Relaxed surfaces of Ta6Fe16Ge7 (Fm-3m)

Miller indices refer to the conventional cell with roughly a = 11.5 Å. A slab's termination, or an adsorbate's site, needn't be the most stable one. Unless it was free, the lattice is the bulk crystal's, which may come from another functional.

A (100) slab (32 Fe, 14 Ge and 12 Ta atoms), relaxed in r2SCAN with the first 24 atoms held:
58
Lattice="8.2042 0 0 0 8.2042 0 0 0 25.0474" pbc="T T F"
Ge 2.051 2.051 10.316
Ge 6.153 2.051 10.316
Ge 2.051 6.153 10.316
Ge 6.153 6.153 10.316
Ta 0 0 10.976
Fe 2.8 0 11.203
Fe 5.404 0 11.203
Fe 0 2.8 11.203
Fe 0 5.404 11.203
Fe 4.102 2.12 11.866
Fe 2.12 4.102 11.866
Fe 6.084 4.102 11.866
Fe 4.102 6.084 11.866
Ge 4.102 0 13.182
Ta 1.589 1.589 13.182
Ta 6.615 1.589 13.182
Ge 0 4.102 13.182
Ge 4.102 4.102 13.182
Ta 1.589 6.615 13.182
Ta 6.615 6.615 13.182
Fe 4.102 2.12 14.497
Fe 2.12 4.102 14.497
Fe 6.084 4.102 14.497
Fe 4.102 6.084 14.497
Ge 0 0 7.133
Ge 4.102 0 7.156
Ge 0 4.102 7.157
Ta 2.513 2.513 7.696
Ta 5.691 2.513 7.696
Ta 2.513 5.691 7.696
Ta 5.691 5.691 7.696
Fe 1.93 0 8.629
Fe 6.274 0 8.629
Fe 0 1.93 8.629
Fe 0 6.274 8.629
Fe 4.102 1.253 9.366
Fe 1.254 4.102 9.366
Fe 6.951 4.102 9.366
Fe 4.102 6.951 9.366
Ta 4.102 4.102 9.749
Fe 2.777 0 15.175
Fe 5.427 0 15.175
Fe 0 2.778 15.176
Fe 0 5.426 15.176
Ta 0 0 15.385
Ge 2.134 2.134 16.047
Ge 6.07 2.134 16.047
Ge 2.134 6.07 16.047
Ge 6.07 6.07 16.047
Ta 4.102 4.102 16.187
Fe 4.102 1.19 17.08
Fe 1.189 4.102 17.081
Fe 7.015 4.102 17.081
Fe 4.102 7.015 17.08
Fe 1.922 0 17.472
Fe 6.283 0 17.472
Fe 0 1.921 17.472
Fe 0 6.283 17.472
